Relaxed structures: I4/mmm La2BiO2(103) on Fd-3m Si(110)

4 cells of La2BiO2(103) on 7 of Si(110), with [3-1-1] along [1-11]; the film is strained by −0.9% and −2.7% in the plane and +2.1% along its normal. The learned potential PET-MAD placed the film on the substrate, for up to three pairs of terminations. DFT then relaxed up to 6 Å on each side of the interface, with the rest of the substrate held and the rest of the film rigid, and the same atoms of each slab alone.

The interface (16 Bi, 14 H, 32 La, 32 O and 168 Si atoms), relaxed in r2SCAN+rVV10:
262
Lattice="-7.6806 5.431 0 -11.5209 -10.862 0 0 0 50.4" pbc="T T F"
H -11.513 -8.639 7.595
H -17.27 -6.281 7.594
H -13.43 -6.282 7.594
H -9.589 -6.282 7.594
H -15.353 -3.208 7.595
H -11.513 -3.208 7.595
H -7.673 -3.208 7.595
H -3.832 -3.208 7.595
H -13.43 -0.85 7.594
H -9.589 -0.851 7.594
H -5.749 -0.85 7.594
H -1.909 -0.85 7.594
H -7.673 2.223 7.595
H -3.832 2.223 7.595
Si -11.513 -9.507 8.811
Si -17.274 -5.411 8.81
Si -13.434 -5.411 8.81
Si -9.593 -5.411 8.81
Si -5.753 -5.411 8.81
Si -15.353 -4.076 8.811
Si -11.513 -4.076 8.811
Si -7.672 -4.076 8.811
Si -9.593 0.02 8.81
Si -5.753 0.02 8.81
Si -1.913 0.02 8.81
Si -11.513 1.355 8.811
Si -7.672 1.355 8.811
Si -3.832 1.355 8.811
Si -15.355 -8.139 10.711
Si -11.515 -8.139 10.711
Si -17.275 -6.785 10.709
Si -13.434 -6.785 10.709
Si -9.594 -6.785 10.709
Si -15.355 -2.708 10.711
Si -11.515 -2.708 10.711
Si -7.675 -2.708 10.711
Si -3.834 -2.708 10.711
Si -13.434 -1.354 10.709
Si -9.594 -1.354 10.709
Si -5.754 -1.354 10.709
Si -1.913 -1.354 10.709
Si -7.675 2.723 10.711
Si -11.517 -9.503 12.623
Si -17.279 -5.427 12.624
Si -13.439 -5.427 12.624
Si -9.598 -5.427 12.624
Si -5.758 -5.427 12.624
Si -15.357 -4.072 12.623
Si -11.517 -4.072 12.623
Si -7.677 -4.072 12.623
Si -9.598 0.004 12.624
Si -5.758 0.004 12.624
Si -1.918 0.004 12.624
Si -11.517 1.359 12.623
Si -7.677 1.359 12.623
Si -3.836 1.359 12.623
Si -11.521 -8.146 14.538
Si -13.441 -6.789 14.538
Si -9.601 -6.789 14.538
Si -15.361 -2.715 14.538
Si -11.521 -2.715 14.538
Si -7.681 -2.716 14.538
Si -3.84 -2.716 14.538
Si -13.441 -1.358 14.538
Si -9.601 -1.358 14.538
Si -5.76 -1.358 14.538
Si -1.92 -1.358 14.538
Si -7.681 2.716 14.538
Si -3.84 2.716 14.538
Si -5.76 4.073 14.538
Si -11.521 -9.504 16.458
Si -17.281 -5.431 16.458
Si -13.441 -5.431 16.458
Si -9.601 -5.431 16.458
Si -5.76 -5.431 16.458
Si -15.361 -4.073 16.458
Si -11.521 -4.073 16.458
Si -7.681 -4.073 16.458
Si -9.601 0 16.458
Si -5.76 0 16.458
Si -1.92 0 16.458
Si -11.521 1.358 16.458
Si -7.681 1.358 16.458
Si -3.84 1.358 16.458
Si -11.521 -8.146 18.378
Si -13.441 -6.789 18.378
Si -9.601 -6.789 18.378
Si -15.361 -2.715 18.378
Si -11.521 -2.715 18.378
Si -7.681 -2.716 18.378
Si -3.84 -2.716 18.378
Si -13.441 -1.358 18.378
Si -9.601 -1.358 18.378
Si -5.76 -1.358 18.378
Si -1.92 -1.358 18.378
Si -7.681 2.716 18.378
Si -3.84 2.716 18.378
Si -5.76 4.073 18.378
Si -11.521 -9.504 20.298
Si -17.281 -5.431 20.298
Si -13.441 -5.431 20.298
Si -9.601 -5.431 20.298
Si -5.76 -5.431 20.298
Si -15.361 -4.073 20.298
Si -11.521 -4.073 20.298
Si -7.681 -4.073 20.298
Si -9.601 0 20.298
Si -5.76 0 20.298
Si -1.92 0 20.298
Si -11.521 1.358 20.298
Si -7.681 1.358 20.298
Si -3.84 1.358 20.298
Si -11.521 -8.146 22.218
Si -13.441 -6.789 22.218
Si -9.601 -6.789 22.218
Si -15.361 -2.715 22.218
Si -11.521 -2.715 22.218
Si -7.681 -2.716 22.218
Si -3.84 -2.716 22.218
Si -13.441 -1.358 22.218
Si -9.601 -1.358 22.218
Si -5.76 -1.358 22.218
Si -1.92 -1.358 22.218
Si -7.681 2.716 22.218
Si -3.84 2.716 22.218
Si -5.76 4.073 22.218
Si -11.521 -9.504 24.138
Si -17.281 -5.431 24.138
Si -13.441 -5.431 24.138
Si -9.601 -5.431 24.138
Si -5.76 -5.431 24.138
Si -15.361 -4.073 24.138
Si -11.521 -4.073 24.138
Si -7.681 -4.073 24.138
Si -9.601 0 24.138
Si -5.76 0 24.138
Si -1.92 0 24.138
Si -11.521 1.358 24.138
Si -7.681 1.358 24.138
Si -3.84 1.358 24.138
Si -15.35 -8.12 26.035
Si -11.502 -8.1 26.029
Si -3.85 -2.706 26.015
Si -9.613 -1.434 25.98
Si -1.913 -1.379 26.034
Si -7.642 2.726 26.045
Si -17.255 -6.765 26.079
Si -9.571 -6.755 26.103
Si -13.434 -6.741 26.1
Si -15.376 -2.741 26.114
Si -11.563 -2.73 26.069
Si -7.671 -2.74 26.088
Si -5.768 -1.365 26.068
Si -13.476 -1.347 26.108
Si -9.569 0.019 27.771
Si -11.511 -9.524 27.867
Si -1.92 0.049 27.862
Si -11.523 1.29 27.859
Si -7.655 1.325 27.93
Si -3.829 1.395 27.941
Si -11.516 -4.041 28.009
Si -5.708 -0.009 27.995
Si -17.312 -5.472 28.062
Si -13.447 -5.434 28.088
Si -9.615 -5.394 28.069
Si -5.783 -5.447 28.099
Si -15.39 -4.077 28.091
Si -7.678 -4.032 28.082
Si -3.564 -2.698 29.637
Si -9.643 -1.196 29.709
Si -11.644 -8.31 29.791
Si -1.846 -1.148 29.843
Si -7.851 2.67 29.816
Si -9.877 -6.839 29.924
Si -5.788 3.871 29.923
Si -13.435 -6.772 30.009
Si -11.412 -2.76 29.993
Si -15.472 -2.62 30.005
Si -7.64 -2.583 30.015
Si -13.373 -1.461 29.997
Si -5.517 -1.395 29.955
Si -3.818 2.54 29.955
O -10.236 -6.131 31.449
O -5.154 -0.671 31.45
Bi -9.863 1.206 31.434
O -7.775 -3.405 31.509
Bi -18.149 -5.94 32.297
O -13.384 -8.911 32.428
La -12.208 -4.508 32.538
Bi -15.677 -3.73 32.488
La -2.828 0.084 32.538
La -6.45 1.113 32.518
Bi -12.821 -0.686 32.573
La -14.941 -7.209 32.706
La -8.454 -5.492 32.738
La -9.423 -1.867 32.694
La -11.378 -8.139 32.776
La -5.735 -2.686 32.773
O -7.27 -1.062 33.309
O -10.059 -3.942 33.429
O -4.443 1.568 33.438
O -12.83 -6.449 33.558
O -6.865 1.387 34.81
O -12.515 -4.044 34.907
O -9.668 -1.381 34.935
O -15.345 -6.857 35.046
Bi -4.09 -1.622 35.567
Bi -9.79 -6.94 35.749
La -16.935 -5.156 35.702
Bi -6.98 -4.214 35.718
La -14.084 -2.42 35.673
La -7.575 -0.66 35.739
La -11.226 0.297 35.708
La -8.333 3.068 35.708
Bi -12.742 -9.748 35.765
La -13.265 -6.125 35.843
La -10.47 -3.458 35.823
La -4.699 1.977 35.77
O -9.129 0.985 36.444
O -14.859 -4.458 36.48
O -11.993 -1.745 36.484
O -6.232 3.656 36.476
O -17.289 -4.77 38.017
O -14.408 -2.055 38.017
O -11.528 0.661 38.017
O -8.648 3.376 38.017
La -11.12 -8.579 38.795
La -8.239 -5.863 38.795
La -15.176 -4.132 38.822
La -5.359 -3.147 38.795
La -12.296 -1.416 38.822
La -2.479 -0.432 38.795
La -9.416 1.299 38.822
La -6.535 4.015 38.822
Bi -14.627 -7.651 39.056
Bi -11.747 -4.936 39.056
Bi -8.867 -2.22 39.056
Bi -5.987 0.496 39.056
O -9.03 -7.912 39.629
O -6.15 -5.196 39.629
O -3.269 -2.481 39.629
O -0.389 0.235 39.629
O -11.293 -8.389 41.209
O -8.412 -5.674 41.209
O -5.532 -2.958 41.209
O -2.652 -0.243 41.209
Bi -16.21 -5.957 41.809
Bi -13.329 -3.242 41.809
Bi -10.449 -0.526 41.809
Bi -7.569 2.189 41.809
La -12.071 -10.449 41.92
La -9.191 -7.733 41.92
La -6.311 -5.018 41.92
La -3.431 -2.302 41.92
La -12.768 -6.809 42.145
La -9.888 -4.093 42.145
La -7.008 -1.377 42.145
La -4.128 1.338 42.145
O -13.552 -8.866 42.839
O -10.672 -6.15 42.839
O -7.792 -3.435 42.839
O -4.911 -0.719 42.839

The strained slab of I4/mmm La2BiO2(103) alone (16 Bi, 32 La and 32 O atoms), relaxed in r2SCAN+rVV10:
80
Lattice="-7.6806 5.431 0 -11.5209 -10.862 0 0 0 25.6" pbc="T T F"
O -10.832 -5.931 7.333
O -5.073 -0.5 7.329
O -13.699 -8.727 7.356
O -7.936 -3.297 7.359
Bi -16.085 -3.765 7.864
Bi -12.689 -0.539 7.886
Bi -10.326 1.661 7.862
Bi -6.928 4.898 7.883
La -11.642 -7.973 8.08
La -15.209 -7.093 8.128
La -8.763 -5.291 8.092
La -12.363 -4.319 8.091
La -5.88 -2.542 8.08
La -9.448 -1.666 8.131
La -3.005 0.143 8.087
La -6.605 1.112 8.085
O -13.154 -6.339 8.874
O -10.286 -3.689 8.893
O -7.391 -0.909 8.874
O -4.528 1.743 8.886
O -15.526 -6.745 10.428
O -12.692 -3.968 10.36
O -9.762 -1.312 10.43
O -6.934 1.464 10.356
La -17.105 -5.046 11.126
La -14.242 -2.31 11.137
La -11.346 0.386 11.126
La -8.483 3.12 11.137
Bi -12.913 -9.555 11.232
Bi -10.053 -6.864 11.241
La -13.468 -6.02 11.24
Bi -7.182 -4.154 11.236
Bi -4.278 -1.415 11.241
La -7.703 -0.59 11.238
La -4.845 2.105 11.246
La -10.602 -3.326 11.25
O -14.998 -4.375 11.957
O -12.139 -1.678 11.959
O -9.236 1.056 11.956
O -6.381 3.75 11.958
O -17.415 -4.705 13.479
O -14.534 -1.989 13.479
O -11.654 0.726 13.479
O -8.774 3.442 13.479
La -11.246 -8.513 14.257
La -8.365 -5.797 14.257
La -15.302 -4.066 14.284
La -5.485 -3.082 14.257
La -12.422 -1.35 14.284
La -2.605 -0.366 14.257
La -9.541 1.365 14.284
La -6.661 4.081 14.284
Bi -14.753 -7.585 14.518
Bi -11.873 -4.87 14.518
Bi -8.993 -2.154 14.518
Bi -6.113 0.561 14.518
O -9.156 -7.846 15.091
O -6.276 -5.13 15.091
O -3.395 -2.415 15.091
O -0.515 0.301 15.091
O -11.418 -8.324 16.671
O -8.538 -5.608 16.671
O -5.658 -2.893 16.671
O -2.778 -0.177 16.671
Bi -16.336 -5.892 17.271
Bi -13.455 -3.176 17.271
Bi -10.575 -0.461 17.271
Bi -7.695 2.255 17.271
La -9.317 -7.668 17.382
La -6.437 -4.952 17.382
La -3.557 -2.237 17.382
La -0.676 0.479 17.382
La -12.894 -6.743 17.608
La -10.014 -4.027 17.608
La -7.134 -1.312 17.608
La -4.253 1.404 17.608
O -13.678 -8.8 18.302
O -10.798 -6.084 18.302
O -7.917 -3.369 18.302
O -5.037 -0.653 18.302
